Relaxed surfaces of CsRbK4P2 (R-3m)

Miller indices refer to the conventional cell with roughly a = 5.7 Å, c = 27.7 Å. A slab's termination, or an adsorbate's site, needn't be the most stable one. Unless it was free, the lattice is the bulk crystal's, which may come from another functional.

A (0001) slab (4 Cs, 16 K, 8 P and 4 Rb atoms), relaxed in r2SCAN with the first 18 atoms held:
32
Lattice="5.6943 0 0 0 9.8629 0 0 0 34.9937" pbc="T T F"
Rb 2.847 1.644 12.843
Rb 0 6.575 12.843
K 0 3.288 13.976
K 2.847 8.219 13.976
P 0 0 15.146
P 2.847 4.931 15.146
K 2.847 1.644 16.296
K 0 6.575 16.296
Cs 0 3.288 17.497
Cs 2.847 8.219 17.497
K 0 0 18.697
K 2.847 4.931 18.697
P 2.847 1.644 19.848
P 0 6.575 19.848
K 0 3.288 21.018
K 2.847 8.219 21.018
Rb 0 0 22.15
Rb 2.847 4.931 22.15
Cs 0.007 9.547 8.435
K 5.687 5.921 9.178
K 2.851 2.067 9.364
P 2.855 8.279 10.506
P 0.002 3.114 10.693
K 2.845 4.995 11.482
K 0.001 9.829 11.807
K 2.849 1.678 23.186
K 5.692 6.512 23.512
P 2.849 8.393 24.301
P 0.008 3.228 24.488
K 0.003 9.44 25.629
K 2.84 5.586 25.816
Cs 2.854 1.959 26.559

A (0001) slab (2 Cs, 8 K, 4 P and 2 Rb atoms), relaxed in r2SCAN with the first 8 atoms held:
16
Lattice="5.6943 0 0 -2.8472 4.9314 0 0 0 33.7932" pbc="T T F"
K 2.847 1.644 12.775
P 0 3.288 13.945
K 0 0 15.096
Cs 2.847 1.644 16.296
K 0 3.288 17.497
P 0 0 18.648
K 2.847 1.644 19.817
Rb 0 3.288 20.95
K 0 0 7.914
P 2.847 1.644 9.475
K 0 3.288 9.983
Rb 0 0 11.521
K 0 0 22.272
P 2.847 1.644 23.388
K 0 3.288 24.318
Cs 0 0 26.234

A (01-12) slab (6 Cs, 24 K, 12 P and 6 Rb atoms), relaxed in r2SCAN with the first 20 atoms held:
48
Lattice="9.8705 0 0 0 11.3887 0 0 0 30.3295" pbc="T T F"
Rb 3.293 0 12.84
Cs 8.228 2.847 12.84
Rb 3.293 5.694 12.84
Cs 8.228 8.541 12.84
K 6.548 0 13.99
K 1.677 2.847 14.013
K 6.548 5.694 13.99
K 1.677 8.541 14.013
P 0.027 0 15.173
P 4.916 2.847 15.157
P 0.027 5.694 15.173
P 4.916 8.541 15.157
K 3.266 0 16.317
K 8.265 2.847 16.34
K 3.266 5.694 16.317
K 8.265 8.541 16.34
Cs 6.585 0 17.49
Rb 1.65 2.847 17.49
Cs 6.585 5.694 17.49
Rb 1.65 8.541 17.49
Cs 9.806 0.198 8.431
Rb 4.695 8.324 8.6
K 7.731 3.275 9.182
K 3.053 5.139 9.192
K 3.655 0.439 9.289
K 8.457 8.156 9.287
P 1.735 8.633 10.516
P 6.688 11.321 10.515
P 6.377 5.827 10.617
P 1.575 2.694 10.662
K 0.05 5.649 11.371
K 4.914 2.875 11.553
K 4.91 8.587 11.811
K 0.04 11.354 11.796
K 0.032 5.738 18.507
K 4.902 8.506 18.542
K 0.027 0.031 18.803
K 4.893 2.802 18.929
P 8.423 2.985 19.708
P 3.375 11.241 19.674
P 3.197 5.782 19.812
P 8.127 8.47 19.819
K 6.327 5.291 21.045
K 1.299 8.972 21.041
K 7.058 0.445 21.146
K 1.91 2.322 21.134
Rb 0.207 5.491 21.718
Cs 5.023 8.742 21.906

A (10-11) slab (6 Cs, 24 K, 12 P and 6 Rb atoms), relaxed in r2SCAN with the first 22 atoms held:
48
Lattice="5.6943 0 0 0 18.9018 0 0 0 30.9488" pbc="T T F"
K 2.847 4.325 12.434
K 0 13.776 12.434
Cs 2.847 0.858 13.046
Cs 0 10.309 13.046
K 0 6.841 13.659
K 2.847 16.292 13.659
P 0 3.459 14.256
P 2.847 12.91 14.256
K 2.847 9.412 14.874
K 0 18.863 14.874
Rb 2.847 6.012 15.474
Rb 0 15.463 15.474
K 2.847 2.612 16.075
K 0 12.063 16.075
P 0 8.565 16.693
P 2.847 18.016 16.693
K 0 5.183 17.29
K 2.847 14.634 17.29
Cs 0 1.715 17.903
Cs 2.847 11.166 17.903
K 2.847 7.699 18.515
K 0 17.15 18.515
K 0 11.779 6.872
Cs 0 2.101 7.349
K 2.847 5.737 8.768
P 2.847 2.593 9.556
P 0 11.814 9.809
K 0 8.506 9.949
K 2.847 17.888 10.014
Rb 2.847 13.95 10.156
K 2.847 10.554 10.575
Rb 0 4.71 10.873
K 0 1.36 10.982
P 2.847 7.453 11.727
P 0 17.209 12.008
P 0 13.717 18.941
P 2.847 4.571 19.222
K 0 10.664 19.967
Rb 0 7.314 20.076
K 2.847 1.471 20.373
Rb 2.847 16.976 20.793
K 2.847 13.038 20.935
K 0 3.518 21
P 0 0.21 21.14
P 2.847 9.431 21.393
K 2.847 6.287 22.181
Cs 0 9.923 23.6
K 0 0.245 24.077

A (10-11) slab (6 Cs, 24 K, 12 P and 6 Rb atoms), relaxed in r2SCAN with the first 22 atoms held:
48
Lattice="5.6943 0 0 0 18.9018 0 0 0 30.9488" pbc="T T F"
K 2.847 4.325 12.434
K 0 13.776 12.434
Cs 2.847 0.858 13.046
Cs 0 10.309 13.046
K 0 6.841 13.659
K 2.847 16.292 13.659
P 0 3.459 14.256
P 2.847 12.91 14.256
K 2.847 9.412 14.874
K 0 18.863 14.874
Rb 2.847 6.012 15.474
Rb 0 15.463 15.474
K 2.847 2.612 16.075
K 0 12.063 16.075
P 0 8.565 16.693
P 2.847 18.016 16.693
K 0 5.183 17.29
K 2.847 14.634 17.29
Cs 0 1.715 17.903
Cs 2.847 11.166 17.903
K 2.847 7.699 18.515
K 0 17.15 18.515
K 0 11.673 6.865
Cs 0 2.131 7.34
K 2.847 5.743 8.758
P 2.847 2.595 9.559
P 0 11.814 9.807
K 0 8.497 9.951
K 2.847 17.895 10.009
Rb 2.847 13.947 10.113
K 2.847 10.554 10.576
Rb 0 4.712 10.869
K 0 1.362 10.979
P 2.847 7.455 11.734
P 0 17.209 12.009
P 0 13.717 18.94
P 2.847 4.569 19.215
K 0 10.662 19.97
Rb 0 7.313 20.08
K 2.847 1.471 20.372
Rb 2.847 16.979 20.835
K 2.847 13.03 20.94
K 0 3.527 20.998
P 0 0.211 21.142
P 2.847 9.429 21.39
K 2.847 6.281 22.19
Cs 0 9.893 23.609
K 0 0.352 24.084

A (10-14) slab (3 Cs, 12 K, 6 P and 3 Rb atoms), relaxed in r2SCAN with the first 12 atoms held:
24
Lattice="5.6943 0 0 0 11.3952 0 0 0 28.4274" pbc="T T F"
K 0 2.827 12.221
K 2.847 5.736 12.178
K 0 8.58 12.182
K 2.847 11.378 12.218
Rb 0 0.007 14.214
P 2.847 2.835 14.228
Cs 0 5.704 14.214
P 2.847 8.573 14.2
K 2.847 0.03 16.21
K 0 2.829 16.245
K 2.847 5.672 16.249
K 0 8.582 16.206
K 0 8.49 8.22
Cs 2.847 4.486 8.732
K 2.847 0.607 8.78
P 0 11.108 10.199
P 0 6.013 10.278
Rb 2.847 8.493 10.429
Rb 2.847 2.916 17.999
P 0 5.395 18.15
P 0 0.301 18.229
K 2.847 10.802 19.648
Cs 2.847 6.923 19.696
K 0 2.919 20.207
